Relaxed point defects in SeOF2 (Pca21)

Each is one defect in a periodic cell, named by the atoms that it adds and removes. Nearby atoms may have rearranged, and its site needn't be the most stable one. Unless it was free, the lattice is the bulk crystal's, which may come from another functional.

O in place of one F atom (F31O17Se16, charge -1), loosely relaxed in r2SCAN+rVV10:
64
Lattice="-10.9753 0 0 -5.4877 7.3878 6.0621 -5.4877 7.3878 -6.0621" pbc="T T T"
O -6.842 6.742 -5.234
O -12.295 6.811 -5.202
O -15.116 8.106 -5.195
O -9.545 8.065 -5.189
F -11.917 4.464 -3.429
F -6.456 4.467 -3.426
F -14.662 10.312 -3.355
F -9.199 10.329 -3.294
Se -11.21 6.021 -3.099
Se -5.715 6.009 -3.091
Se -13.934 8.758 -3.049
Se -8.446 8.787 -2.993
O -12.397 6.732 -2.243
O -6.898 6.74 -2.244
O -15.12 8.026 -2.21
O -9.644 8.024 -2.203
F -1.933 2.18 -1.774
F -10.297 5.315 -1.752
F -4.823 5.294 -1.744
F -13.012 9.441 -1.706
F -10.328 12.668 -1.695
F -7.508 2.006 -1.609
F -7.577 9.432 -1.601
O -15.767 12.794 -1.322
F -10.065 2.946 -0.385
F -7.319 4.462 -0.37
F -12.837 11.898 -0.398
F -4.544 2.943 -0.281
F -12.701 4.455 -0.307
F -15.425 10.249 -0.29
F -10.084 10.301 -0.326
F -18.303 11.863 -0.245
Se -10.804 1.412 -0.01
Se -5.259 1.375 0.025
Se -13.488 5.986 -0.004
Se -8.058 6.005 -0.019
Se -16.215 8.732 0.007
Se -10.79 8.739 0.02
Se -13.553 13.443 -0.018
Se -18.961 13.457 -0.011
O -6.857 6.734 0.802
O -12.319 6.785 0.773
O -15.061 7.932 0.821
O -9.567 8.031 0.82
F -11.743 2.146 1.29
F -8.95 5.3 1.315
F -14.422 12.71 1.33
F -6.177 2.075 1.365
F -14.346 5.295 1.382
F -17.098 9.426 1.373
F -11.664 9.436 1.384
F -19.841 12.814 1.441
F -14.486 10.143 2.647
F -9.118 10.398 2.646
F -6.481 4.488 2.671
F -11.994 4.345 3.045
Se -5.701 6.01 3.017
Se -8.411 8.845 3.011
Se -13.82 8.588 3.115
Se -11.148 5.871 3.444
O -6.877 6.785 3.825
O -15.108 7.983 3.908
O -9.579 8.181 3.913
O -12.518 6.682 4.124

O in place of one Se atom (F32O17Se15, charge -2), loosely relaxed in r2SCAN+rVV10:
64
Lattice="-10.9753 0 0 -5.4877 7.3878 6.0621 -5.4877 7.3878 -6.0621" pbc="T T T"
O -12.279 6.868 -5.255
O -9.637 8.07 -5.328
O -6.884 6.779 -5.136
O -14.718 8.215 -4.974
F -17.94 9.396 -3.625
F -6.372 4.497 -3.51
F -11.801 4.534 -3.446
F -14.555 10.342 -3.269
F -9.279 10.124 -3.193
Se -5.709 6.065 -3.103
Se -13.88 8.763 -2.979
Se -11.111 6.067 -2.923
Se -8.491 8.598 -2.925
O -6.906 6.644 -2.165
O -15.14 8.025 -2.218
O -12.393 6.628 -2.088
O -9.878 7.962 -1.978
F -4.734 5.3 -1.833
F -10.248 5.218 -1.638
F -10.249 12.759 -1.638
F -7.79 9.13 -1.401
F -13.128 9.414 -1.441
F -4.537 2.963 -0.439
F -10.124 10.173 -0.439
F -15.546 10.3 -0.427
F -12.791 11.941 -0.361
F -18.448 12.074 -0.413
F -12.818 4.336 -0.299
F -7.214 4.459 -0.273
Se -5.319 1.436 -0.093
F -9.613 2.782 -0.086
Se -10.763 8.58 -0.108
Se -16.25 8.734 -0.124
Se -13.555 5.879 0.004
Se -8.005 5.99 0.033
Se -13.513 13.492 0.006
Se -19.063 13.675 0.009
O -10.227 1.562 0.659
O -15.071 7.998 0.719
O -6.803 6.753 0.819
O -9.528 7.901 0.753
O -12.398 6.604 0.879
F -6.194 2.176 1.247
F -17.149 9.434 1.241
F -14.514 5.185 1.326
F -14.521 12.731 1.256
F -8.848 5.302 1.422
F -11.545 9.303 1.388
F -19.922 12.918 1.365
F -9.122 10.314 2.497
F -14.721 10.312 2.578
F -6.359 4.492 2.743
F -11.918 4.525 2.792
Se -13.916 8.787 2.897
Se -8.41 8.773 2.911
Se -11.163 6.069 3.022
Se -5.643 6.061 3.056
O -15.052 7.995 3.726
O -6.862 6.786 3.841
O -12.325 6.862 3.83
O -9.61 8.089 3.777
F -13.008 9.535 4.223
F -7.512 9.517 4.213
F -10.251 5.421 4.398

O in place of one Se atom (F32O17Se15, charge -4), loosely relaxed in r2SCAN+rVV10:
64
Lattice="-10.9753 0 0 -5.4877 7.3878 6.0621 -5.4877 7.3878 -6.0621" pbc="T T T"
O -9.573 8.088 -5.312
O -6.945 6.873 -5.155
O -12.06 6.991 -5.072
O -14.486 7.906 -4.596
F -11.61 4.535 -3.554
F -6.506 4.639 -3.489
F -17.737 9.31 -3.374
F -14.463 10.217 -3.342
F -9.074 10.219 -3.196
Se -11.059 6.121 -3.058
Se -5.745 6.165 -3.098
Se -13.772 8.652 -2.978
Se -8.407 8.645 -2.838
O -12.378 6.566 -2.195
O -6.964 6.669 -2.063
O -15.049 8 -2.105
O -9.885 8.111 -1.998
F -4.811 5.349 -1.827
F -10.158 5.342 -1.717
F -7.8 9.155 -1.261
F -13.03 9.414 -1.323
F -4.693 2.809 -0.583
F -12.88 4.332 -0.461
F -15.462 10.285 -0.46
F -10.197 10.22 -0.423
F -12.765 12.026 -0.388
F -9.944 3.186 -0.295
F -7.228 4.441 -0.343
Se -16.133 8.699 -0.202
Se -13.55 5.903 -0.119
Se -10.789 8.604 -0.143
Se -5.408 1.271 -0.01
Se -7.962 5.999 -0.021
Se -13.527 13.564 -0.043
F -18.524 12.199 0.174
O -10.368 1.968 0.353
Se -19.182 13.916 0.561
O -9.542 7.936 0.724
O -14.978 7.966 0.692
O -12.37 6.541 0.79
O -6.734 6.721 0.77
F -14.54 5.182 1.178
F -17.041 9.381 1.192
F -14.55 12.743 1.166
F -6.145 2.202 1.295
F -8.768 5.327 1.424
F -11.604 9.276 1.375
F -9.681 12.692 1.618
F -9.187 10.211 2.477
F -14.594 10.292 2.506
F -6.276 4.49 2.697
F -11.97 4.502 2.771
Se -8.417 8.694 2.83
Se -13.886 8.732 2.9
Se -11.158 6.029 2.985
Se -5.577 6.07 3.024
O -9.575 7.942 3.695
O -15.101 8.01 3.673
O -6.819 6.766 3.8
O -12.295 6.857 3.775
F -7.54 9.45 4.149
F -13.051 9.477 4.28
F -10.269 5.355 4.37
F -4.686 5.391 4.373

O in place of one Se atom (F32O17Se15, charge -1, atomic moments summing to 0.8 μB), loosely relaxed in r2SCAN+rVV10:
64
Lattice="-10.9753 0 0 -5.4877 7.3878 6.0621 -5.4877 7.3878 -6.0621" pbc="T T T"
O -12.374 6.879 -5.355
O -9.607 8.024 -5.301
O -6.892 6.682 -5.103
F -17.762 9.325 -3.582
F -6.407 4.385 -3.432
F -11.839 4.68 -3.406
F -14.587 10.33 -3.297
F -9.129 10.174 -3.189
Se -5.724 5.946 -3.083
Se -11.102 6.21 -2.937
Se -8.414 8.612 -2.91
Se -13.822 8.802 -2.943
O -6.891 6.594 -2.158
O -15.039 8.024 -2.21
O -12.393 6.833 -2.146
O -9.827 8.015 -1.995
F -4.734 5.242 -1.793
F -7.565 2.07 -1.678
F -10.302 5.371 -1.614
F -12.988 9.507 -1.577
F -10.278 12.676 -1.639
F -7.718 9.131 -1.379
F -10.016 10.229 -0.363
F -15.502 10.286 -0.381
F -4.47 2.965 -0.344
F -10.153 3.129 -0.289
F -12.792 4.387 -0.337
F -7.24 4.44 -0.251
F -18.23 11.882 -0.334
F -12.837 11.852 -0.315
Se -18.956 13.456 -0.17
Se -5.258 1.43 -0.072
Se -10.677 8.642 -0.07
Se -13.537 5.912 0.028
Se -7.985 5.998 0.04
Se -16.242 8.743 -0.037
Se -13.538 13.413 0.043
O -10.786 1.802 0.283
O -9.918 1.04 0.646
O -6.768 6.741 0.828
O -9.462 7.925 0.777
O -15.044 8.012 0.786
O -12.36 6.642 0.874
F -19.985 12.906 1.174
F -6.167 2.115 1.287
F -17.126 9.462 1.307
F -14.548 12.679 1.301
F -14.454 5.198 1.358
F -8.837 5.318 1.432
F -11.491 9.32 1.419
F -9.087 10.318 2.588
F -6.4 4.442 2.735
F -11.788 4.482 2.667
F -14.708 10.291 2.694
Se -11.09 6.039 2.979
Se -13.906 8.766 2.99
Se -8.389 8.767 2.977
Se -5.67 5.999 3.064
O -12.285 6.74 3.839
O -15.047 7.936 3.774
O -9.609 8.073 3.807
O -6.873 6.73 3.867
F -10.164 5.348 4.317
F -7.507 9.469 4.311

O in place of one Se atom (F32O17Se15, charge -3, atomic moments summing to 0.9 μB), loosely relaxed in r2SCAN+rVV10:
64
Lattice="-10.9753 0 0 -5.4877 7.3878 6.0621 -5.4877 7.3878 -6.0621" pbc="T T T"
O -9.548 8.135 -5.328
O -6.848 6.843 -5.161
O -12.109 6.886 -5.028
O -14.504 7.945 -4.669
F -14.283 5.468 -4.328
F -11.682 4.461 -3.492
F -6.323 4.583 -3.519
F -17.84 9.429 -3.468
F -14.506 10.168 -3.41
Se -5.652 6.151 -3.069
Se -13.837 8.579 -3.067
F -9.191 10.213 -3.135
Se -11.073 6.023 -2.979
Se -8.452 8.661 -2.855
O -15.131 7.963 -2.166
O -12.339 6.515 -2.081
O -6.883 6.699 -2.149
O -9.869 8.037 -1.98
F -4.74 5.327 -1.786
F -10.143 5.196 -1.686
F -13.104 9.353 -1.387
F -7.792 9.146 -1.294
F -4.614 2.908 -0.578
F -15.474 10.286 -0.493
F -10.167 2.771 -0.418
F -7.315 4.46 -0.355
F -10.162 10.201 -0.427
F -12.759 11.984 -0.351
F -12.84 4.321 -0.302
Se -16.139 8.706 -0.207
F -18.503 12.295 -0.232
Se -5.32 1.381 -0.061
Se -10.806 8.604 -0.134
Se -13.538 5.898 -0.027
Se -8.041 6.023 -0.007
Se -13.48 13.536 0.002
O -10.736 1.663 0.172
Se -19.119 13.902 0.435
O -9.572 7.919 0.743
O -14.979 7.977 0.682
O -6.831 6.713 0.826
O -12.372 6.584 0.865
F -6.132 2.232 1.247
F -17.045 9.391 1.187
F -14.536 5.212 1.278
F -8.931 5.282 1.334
F -14.47 12.78 1.275
F -11.592 9.315 1.371
F -14.644 10.306 2.512
F -9.165 10.284 2.451
F -6.355 4.501 2.75
Se -8.406 8.763 2.838
F -11.98 4.576 2.862
Se -13.886 8.764 2.883
Se -5.627 6.069 3.05
Se -11.168 6.102 3.056
O -15.079 7.997 3.65
O -9.566 8.052 3.734
O -6.852 6.805 3.819
O -12.296 6.963 3.826
F -7.501 9.534 4.129
F -13.089 9.524 4.286
F -4.753 5.408 4.42
F -10.275 5.461 4.452

Se in place of one F atom (F31O16Se17, charge +1), loosely relaxed in r2SCAN+rVV10:
64
Lattice="-10.9753 0 0 -5.4877 7.3878 6.0621 -5.4877 7.3878 -6.0621" pbc="T T T"
O -12.276 6.742 -5.159
O -14.966 8.088 -5.194
O -9.595 8.039 -5.134
O -6.645 6.883 -4.958
F -8.735 5.471 -4.444
F -14.514 10.237 -3.488
F -11.864 4.377 -3.253
F -6.438 4.53 -3.271
F -9.332 10.346 -3.316
Se -11.144 5.938 -2.976
Se -5.6 6.019 -2.956
Se -13.866 8.689 -3.019
Se -8.499 8.851 -3.029
O -15.119 7.988 -2.251
O -12.334 6.684 -2.157
O -9.615 8.011 -2.198
O -6.76 6.799 -2.071
F -7.57 2.103 -1.658
F -10.224 5.306 -1.601
F -4.748 5.252 -1.619
F -13.092 9.44 -1.613
F -7.642 9.546 -1.648
Se -15.321 12.384 -1.631
F -10.173 12.643 -1.557
F -15.991 10.758 -1.262
F -4.563 2.816 -0.408
F -7.094 4.669 -0.399
F -12.781 4.451 -0.307
F -18.272 11.884 -0.278
F -9.904 3.008 -0.248
Se -7.951 6.141 -0.178
F -10.003 10.273 -0.225
Se -13.581 5.988 -0.115
Se -5.305 1.306 0.036
Se -16.62 8.502 -0.04
Se -10.762 8.729 0.03
F -12.598 11.98 -0.033
Se -10.681 1.495 0.112
Se -18.998 13.417 0.11
Se -13.328 13.538 0.267
O -6.732 7.012 0.662
O -15.271 8.107 0.731
O -12.498 6.811 0.769
O -9.564 7.933 0.803
F -14.573 5.34 1.203
F -17.378 9.531 1.155
F -6.224 2.105 1.296
F -8.581 5.506 1.314
F -11.627 9.356 1.428
F -11.515 2.198 1.49
F -19.82 12.697 1.51
F -12.29 4.514 2.688
F -14.708 10.314 2.724
F -6.319 4.398 2.81
F -9.365 9.948 2.868
Se -11.455 6.023 2.992
Se -8.458 8.493 3.108
Se -13.971 8.773 3.087
Se -5.587 5.932 3.171
O -12.576 6.778 3.947
O -9.571 7.597 3.916
O -15.184 8.066 3.91
O -6.801 6.657 3.974
F -7.651 9.211 4.49

Se in place of one F atom (F31O16Se17, charge +3), loosely relaxed in r2SCAN+rVV10:
64
Lattice="-10.9753 0 0 -5.4877 7.3878 6.0621 -5.4877 7.3878 -6.0621" pbc="T T T"
O -12.557 6.891 -5.276
O -15.007 7.864 -5.311
O -6.659 6.808 -5.164
O -9.654 7.992 -5.105
F -8.66 5.4 -4.41
F -11.986 4.575 -3.302
F -9.294 10.313 -3.304
F -6.388 4.479 -3.205
F -14.796 10.433 -3.156
Se -8.498 8.792 -3.042
Se -5.628 5.998 -2.911
Se -11.184 6.068 -2.92
Se -13.941 8.941 -2.816
O -15.14 8.047 -2.194
O -9.607 8 -2.15
O -12.353 6.834 -2.077
O -6.8 6.771 -2.049
F -7.57 9.466 -1.694
F -10.304 5.319 -1.594
F -4.704 5.297 -1.592
F -10.164 12.415 -1.602
F -2.036 1.865 -1.528
F -13.243 9.568 -1.345
Se -16.313 12.694 -1.248
F -17.83 11.866 -1.034
F -12.884 4.517 -0.524
F -15.463 11.319 -0.513
F -9.948 2.71 -0.439
F -7.049 4.703 -0.359
Se -10.792 1.243 -0.158
F -4.346 2.916 -0.217
Se -13.601 6.034 -0.15
Se -7.924 6.166 -0.16
Se -5.219 1.443 0.039
F -9.718 10.319 0.019
F -12.511 11.796 0.022
Se -16.593 8.538 0.055
Se -10.671 8.879 0.092
Se -19.428 13.814 0.115
Se -13.326 13.31 0.197
O -6.705 7.057 0.676
O -12.412 6.692 0.831
O -15.254 8.096 0.828
O -9.636 7.887 0.878
F -14.567 5.315 1.111
F -17.347 9.559 1.248
F -11.47 1.941 1.266
F -6.213 2.175 1.279
F -8.503 5.526 1.363
F -20.055 12.756 1.356
F -11.599 9.444 1.47
F -12.259 4.366 2.217
Se -11.319 5.817 2.354
F -14.844 10.235 2.854
F -6.533 4.166 3.012
Se -13.963 8.763 3.046
F -9.302 10.033 2.974
Se -5.672 5.658 3.172
Se -8.42 8.555 3.167
O -12.15 6.674 3.518
O -6.737 6.539 4.024
O -9.491 7.648 3.982
O -15.009 7.888 3.964
F -12.976 9.429 4.324

Se in place of one F atom (F31O16Se17, charge -1), loosely relaxed in r2SCAN+rVV10:
64
Lattice="-10.9753 0 0 -5.4877 7.3878 6.0621 -5.4877 7.3878 -6.0621" pbc="T T T"
O -12.353 6.703 -5.301
O -9.544 7.971 -5.299
O -15.054 8.127 -5.277
O -6.713 6.81 -5.198
F -8.664 5.428 -4.374
F -12.041 4.436 -3.386
F -9.119 10.244 -3.428
F -14.688 10.277 -3.382
F -6.342 4.407 -3.217
Se -11.252 5.961 -3.094
Se -13.928 8.734 -3.082
Se -8.4 8.7 -3.045
Se -5.639 5.983 -2.918
O -12.405 6.757 -2.28
O -15.093 7.937 -2.291
O -9.625 7.975 -2.254
O -6.856 6.712 -2.13
F -2.105 2.105 -1.698
F -10.372 5.279 -1.725
F -13.038 9.415 -1.704
F -7.547 9.405 -1.691
F -10.322 12.737 -1.67
F -7.561 1.999 -1.505
F -4.763 5.323 -1.533
F -10.065 2.964 -0.454
F -10.015 10.258 -0.461
F -18.568 11.917 -0.515
F -4.525 2.914 -0.284
F -7.363 4.353 -0.321
F -12.978 4.596 -0.328
Se -15.795 10.772 -0.26
Se -10.763 1.414 -0.089
Se -10.773 8.739 -0.069
F -12.558 11.825 -0.059
Se -19.11 13.513 -0.085
Se -5.257 1.355 -0.019
Se -8.13 5.885 0.004
Se -13.622 6.173 0.125
Se -13.394 13.336 0.177
Se -16.132 8.734 0.33
O -9.577 8.005 0.756
O -12.28 6.767 0.852
O -7.048 6.549 1.003
O -14.71 8.046 1.077
F -11.695 2.137 1.228
F -9.211 5.125 1.181
F -11.616 9.49 1.282
F -20.034 12.817 1.252
F -6.122 2.005 1.381
F -14.418 5.396 1.497
F -17.009 8.903 2
F -9.024 10.376 2.519
F -11.747 4.529 2.633
F -6.488 4.454 2.8
F -14.604 10.302 2.827
Se -11.143 6.14 2.911
Se -8.454 8.793 2.996
Se -5.804 6.038 3.083
Se -13.874 8.736 3.078
O -12.334 6.738 3.842
O -9.762 8.228 3.792
O -15.065 7.969 3.894
O -6.985 6.715 3.975
F -10.04 5.557 4.177

Se in place of one F atom (F31O16Se17, charge +2, atomic moments summing to 0.7 μB), loosely relaxed in r2SCAN+rVV10:
64
Lattice="-10.9753 0 0 -5.4877 7.3878 6.0621 -5.4877 7.3878 -6.0621" pbc="T T T"
O -12.239 6.742 -5.196
O -14.893 8.113 -5.176
O -9.605 8.057 -5.126
O -6.637 6.879 -4.906
F -8.763 5.447 -4.468
F -14.548 10.337 -3.393
F -9.304 10.369 -3.306
F -11.915 4.431 -3.239
F -6.448 4.523 -3.247
Se -13.874 8.757 -2.956
Se -8.475 8.871 -3.029
Se -11.176 5.975 -2.946
Se -5.61 6.005 -2.923
O -15.128 8.034 -2.227
O -9.585 8.042 -2.175
O -12.37 6.739 -2.139
O -6.766 6.787 -2.036
Se -15.24 12.396 -1.775
F -7.557 2.122 -1.712
F -7.583 9.566 -1.67
F -4.76 5.237 -1.58
F -10.29 5.337 -1.554
F -13.13 9.494 -1.529
F -10.165 12.629 -1.523
F -15.875 10.892 -1.121
F -12.847 4.46 -0.414
F -7.125 4.644 -0.358
F -18.258 11.932 -0.365
F -4.543 2.893 -0.313
F -9.876 3.024 -0.229
Se -7.991 6.112 -0.17
F -9.907 10.298 -0.175
Se -13.648 5.968 -0.143
Se -16.659 8.434 0.012
Se -10.706 8.773 -0.005
F -12.552 11.972 0.006
Se -5.297 1.379 0.067
Se -10.623 1.495 0.125
Se -18.98 13.455 0.074
Se -13.289 13.522 0.296
O -6.784 6.981 0.701
O -12.545 6.745 0.807
O -9.555 7.91 0.777
O -15.31 8.006 0.772
F -14.624 5.257 1.127
F -17.372 9.495 1.202
F -6.24 2.126 1.333
F -8.65 5.479 1.322
F -11.603 9.34 1.398
F -19.837 12.721 1.421
F -11.466 2.172 1.508
F -12.28 4.496 2.454
Se -11.495 6.041 2.627
F -6.316 4.388 2.838
F -14.813 10.36 2.781
Se -14.01 8.84 3.05
F -9.437 9.811 2.969
Se -8.437 8.414 3.145
Se -5.558 5.911 3.193
O -12.48 6.784 3.682
O -9.532 7.406 3.853
O -15.14 8.05 3.914
O -6.778 6.642 3.985
F -7.726 9.099 4.588

Se in place of one O atom (F32O15Se17, charge +2), loosely relaxed in r2SCAN+rVV10:
64
Lattice="-10.9753 0 0 -5.4877 7.3878 6.0621 -5.4877 7.3878 -6.0621" pbc="T T T"
O -6.619 7.019 -5.404
Se -14.58 8.041 -5.394
O -9.455 8.041 -5.328
F -14.779 6.408 -4.726
F -11.722 9.105 -4.649
F -12.137 4.452 -3.252
F -9.204 10.176 -3.322
F -6.449 4.207 -2.973
Se -8.514 8.612 -3
Se -11.268 5.922 -2.914
F -14.601 10.448 -2.904
Se -5.763 5.778 -2.746
Se -13.856 8.916 -2.576
O -9.739 7.894 -2.206
O -12.406 6.725 -2.074
O -6.968 6.567 -2.003
O -15.117 8.067 -1.998
F -2.338 2.156 -1.671
F -10.377 5.175 -1.61
F -7.64 9.252 -1.618
F -4.807 5.26 -1.38
F -13.143 9.496 -1.072
F -17.747 11.542 -0.922
Se -18.469 13.091 -0.662
F -10.042 2.722 -0.331
F -9.99 10.309 -0.34
F -12.502 12.042 -0.26
Se -11.178 1.316 -0.199
F -12.77 4.458 -0.207
F -15.539 10.317 -0.176
F -4.676 2.988 -0.119
F -7.367 4.357 -0.121
Se -13.348 13.528 -0.065
Se -5.235 1.354 -0.007
Se -10.754 8.789 0.02
Se -8.1 5.917 0.107
Se -16.335 8.79 0.085
Se -13.51 5.98 0.163
O -17.456 13.753 0.408
O -6.945 6.694 0.938
O -15.18 8.005 0.924
O -9.569 8.049 0.869
O -12.295 6.733 0.969
F -11.858 2.082 1.199
F -17.244 9.489 1.424
F -11.651 9.5 1.35
F -14.338 5.282 1.546
F -9.03 5.251 1.495
F -13.97 12.964 1.472
F -11.565 4.455 2.422
F -9.303 10.377 2.58
F -14.752 10.431 2.685
F -6.48 4.448 2.849
Se -11.004 6.025 2.826
Se -8.578 8.837 2.949
Se -14.088 8.85 2.94
Se -5.738 6.008 3.043
O -15.299 8.097 3.725
O -9.801 8.081 3.733
O -12.372 6.471 3.803
O -6.892 6.765 3.935
F -10.069 5.387 4.144
F -13.152 9.396 4.348
F -4.73 5.402 4.356

Se in place of one O atom (F32O15Se17, charge -2), loosely relaxed in r2SCAN+rVV10:
64
Lattice="-10.9753 0 0 -5.4877 7.3878 6.0621 -5.4877 7.3878 -6.0621" pbc="T T T"
O -9.501 8.062 -5.436
O -12.165 6.651 -5.288
O -6.987 6.712 -5.239
F -11.825 4.444 -3.42
F -6.341 4.483 -3.352
F -16.985 8.437 -3.314
F -8.97 10.362 -3.236
Se -11.164 6.033 -3.115
Se -6.063 6.229 -3.133
Se -8.506 8.674 -2.969
Se -13.528 9.006 -2.652
F -14.25 10.601 -2.736
O -7.526 6.515 -2.415
O -12.416 6.695 -2.31
O -9.919 8.13 -2.327
O -14.72 8.166 -1.896
F -10.266 5.437 -1.726
F -5.196 5.886 -1.581
F -7.756 9.13 -1.443
F -12.778 9.49 -0.909
F -4.522 2.922 -0.6
F -10.328 3.28 -0.568
F -12.919 4.45 -0.512
F -12.82 11.9 -0.45
F -7.319 4.303 -0.27
F -15.456 10.298 -0.296
F -18.375 11.831 -0.298
Se -16.147 8.707 -0.193
F -10.049 10.196 -0.241
Se -5.245 1.393 -0.148
Se -13.617 6.01 -0.131
Se -13.594 13.418 -0.124
Se -8.08 5.841 0.049
Se -10.732 8.618 0.051
Se -19.029 13.458 0.068
O -12.405 6.65 0.746
Se -10.901 2.238 0.816
O -6.857 6.613 0.78
O -15.104 7.932 0.796
O -9.487 7.891 0.839
Se -8.909 1.183 0.957
F -17.211 9.329 1.102
F -14.624 12.643 1.092
F -14.536 5.249 1.181
F -5.97 2.149 1.266
F -19.879 12.732 1.435
F -8.903 5.173 1.474
F -11.543 9.247 1.491
F -9.102 10.238 2.582
F -14.807 10.303 2.583
F -6.279 4.444 2.66
F -12.075 4.497 2.705
Se -14.011 8.779 2.906
Se -11.243 6.01 2.967
Se -5.623 6.036 3.005
Se -8.37 8.697 2.954
O -6.881 6.708 3.779
O -12.376 6.824 3.786
O -15.133 8 3.767
O -9.595 7.979 3.767
F -13.064 9.538 4.196
F -10.359 5.298 4.319
F -7.516 9.399 4.31
F -4.751 5.351 4.378

Se in place of one O atom (F32O15Se17, charge +1, atomic moments summing to 0.7 μB), loosely relaxed in r2SCAN+rVV10:
64
Lattice="-10.9753 0 0 -5.4877 7.3878 6.0621 -5.4877 7.3878 -6.0621" pbc="T T T"
O -6.676 6.929 -5.358
Se -14.695 8.191 -5.372
O -12.192 6.473 -5.299
O -9.516 8.056 -5.288
F -6.319 4.466 -3.367
F -9.181 10.337 -3.352
F -11.919 4.489 -3.189
Se -5.617 6.004 -2.982
Se -11.196 6.057 -2.973
Se -8.445 8.793 -3.037
F -14.543 10.616 -2.78
Se -13.8 9.056 -2.612
O -6.821 6.738 -2.186
O -12.407 6.852 -2.227
O -9.63 8.059 -2.203
O -15.065 8.18 -2.083
F -2.275 2.13 -1.689
F -7.522 9.458 -1.698
F -10.284 12.655 -1.683
F -7.674 1.951 -1.567
F -4.72 5.316 -1.641
F -15.788 12.705 -1.61
F -10.334 5.476 -1.548
F -13.068 9.488 -1.072
F -10.484 2.98 -0.915
Se -11.167 1.466 -0.425
F -4.721 2.891 -0.366
F -7.268 4.433 -0.366
F -12.823 4.493 -0.4
F -10.037 10.272 -0.267
F -12.62 11.945 -0.23
F -15.523 10.359 -0.068
Se -5.291 1.283 -0.044
Se -13.515 6.029 0.021
Se -8.003 5.97 0
F -18.072 11.423 -0.023
Se -18.833 12.986 0.011
Se -13.396 13.475 0.006
Se -10.734 8.711 0.058
Se -16.268 8.81 0.175
F -11.919 2.221 0.95
O -12.295 6.698 0.863
O -6.822 6.679 0.868
O -9.52 7.996 0.882
O -15.068 8.03 0.958
F -6.253 1.866 1.329
F -8.927 5.225 1.303
F -14.402 5.285 1.347
F -11.647 9.374 1.406
F -19.815 12.55 1.418
F -14.144 12.884 1.479
F -17.151 9.403 1.574
F -9.308 10.266 2.611
F -11.846 4.326 2.748
F -14.575 10.293 2.689
F -6.479 4.369 2.76
Se -5.721 5.915 3.029
Se -13.967 8.709 3.039
Se -8.568 8.741 2.968
Se -11.198 5.918 3.056
O -15.245 8.029 3.812
O -9.747 7.994 3.799
O -12.446 6.591 3.855
O -6.895 6.687 3.862

Se in place of one O atom (F32O15Se17, charge -1, atomic moments summing to 0.7 μB), loosely relaxed in r2SCAN+rVV10:
64
Lattice="-10.9753 0 0 -5.4877 7.3878 6.0621 -5.4877 7.3878 -6.0621" pbc="T T T"
O -12.246 6.68 -5.308
O -9.534 8.045 -5.341
O -6.892 6.777 -5.181
F -17.067 9.013 -3.705
F -6.272 4.593 -3.558
F -11.881 4.476 -3.401
F -9.052 10.323 -3.356
Se -11.202 6.045 -3.067
Se -5.762 6.195 -3.105
Se -8.476 8.711 -2.983
F -14.466 10.586 -2.693
Se -13.787 8.973 -2.638
O -12.427 6.722 -2.239
O -7.057 6.68 -2.238
O -9.795 8.096 -2.229
O -15.015 8.105 -1.984
F -4.851 5.475 -1.761
F -10.27 5.412 -1.716
F -15.762 12.697 -1.669
F -10.27 12.668 -1.654
F -7.682 9.33 -1.541
F -10.477 2.962 -1.063
F -13.046 9.389 -0.988
F -4.552 2.94 -0.421
F -7.325 4.339 -0.393
F -12.844 4.462 -0.429
F -10.031 10.263 -0.269
F -18.366 11.816 -0.338
F -12.741 11.874 -0.29
F -15.595 10.286 -0.225
Se -5.266 1.387 -0.062
Se -8.033 5.892 -0.031
Se -13.558 6.013 -0.042
Se -16.298 8.707 -0.038
Se -10.72 8.693 0.04
Se -19.005 13.42 -0.043
Se -13.511 13.409 0.007
Se -11.037 2.299 0.543
Se -8.998 1.345 0.839
O -6.817 6.601 0.772
O -12.343 6.69 0.797
O -15.16 7.926 0.829
O -9.488 7.951 0.816
F -6.085 2.065 1.348
F -8.922 5.176 1.332
F -14.433 5.265 1.299
F -17.256 9.334 1.318
F -14.485 12.69 1.304
F -19.938 12.791 1.324
F -11.549 9.339 1.459
F -14.746 10.213 2.544
F -9.127 10.255 2.64
F -11.856 4.416 2.683
F -6.374 4.409 2.723
Se -13.965 8.686 2.878
Se -11.151 5.983 3.021
Se -5.659 5.981 3.047
Se -8.434 8.701 3.019
O -15.073 7.891 3.743
O -12.368 6.692 3.821
O -6.884 6.697 3.832
O -9.679 7.99 3.802
F -13.001 9.447 4.161
F -7.621 9.383 4.408

Br in place of one Se atom (BrF32O16Se15, charge +1), loosely relaxed in r2SCAN+rVV10:
64
Lattice="-10.9753 0 0 -5.4877 7.3878 6.0621 -5.4877 7.3878 -6.0621" pbc="T T T"
O -6.695 6.931 -5.436
O -15.242 8.114 -5.374
O -12.321 6.756 -5.255
O -9.507 8.036 -5.254
F -6.397 4.432 -3.292
F -11.933 4.525 -3.331
F -14.698 10.308 -3.272
F -9.161 10.336 -3.301
Se -11.168 6.055 -3.012
Se -8.427 8.794 -2.976
Se -5.648 5.961 -2.95
Se -13.874 8.811 -2.92
O -6.836 6.735 -2.163
O -12.342 6.817 -2.183
O -9.61 8.048 -2.151
O -15.045 8.028 -2.115
F -2.013 2.027 -1.653
F -10.277 5.343 -1.667
F -10.317 12.616 -1.72
F -7.678 1.983 -1.561
F -4.763 5.277 -1.6
F -12.991 9.538 -1.598
F -7.517 9.473 -1.629
F -15.777 12.668 -1.649
F -10.266 2.873 -0.643
F -4.496 2.955 -0.275
F -12.737 4.489 -0.349
F -7.305 4.459 -0.34
F -12.672 11.963 -0.333
Br -10.93 1.293 -0.215
F -15.464 10.318 -0.201
F -10.026 10.331 -0.209
F -18.179 11.767 -0.215
Se -13.437 13.495 -0.077
Se -5.227 1.404 0.022
Se -13.483 6.012 0.033
Se -8.037 6 0.015
Se -18.937 13.311 -0.01
Se -16.241 8.79 0.099
Se -10.765 8.785 0.09
O -12.296 6.733 0.883
O -6.855 6.714 0.876
O -9.58 8.044 0.925
F -11.877 2.153 1.014
O -15.083 8.031 0.958
F -8.959 5.266 1.325
F -6.102 2.038 1.414
F -14.372 5.276 1.362
F -17.167 9.481 1.424
F -11.696 9.452 1.429
F -19.888 12.736 1.364
F -14.14 12.889 1.409
F -11.895 4.403 2.711
F -6.545 4.402 2.714
F -14.694 10.282 2.771
F -9.16 10.327 2.766
Se -5.737 5.91 3
Se -8.453 8.762 3.029
Se -11.187 5.959 3.055
Se -14.008 8.727 3.104
O -12.397 6.671 3.882
O -6.887 6.705 3.851
O -15.255 7.995 3.901
O -9.624 8.029 3.882
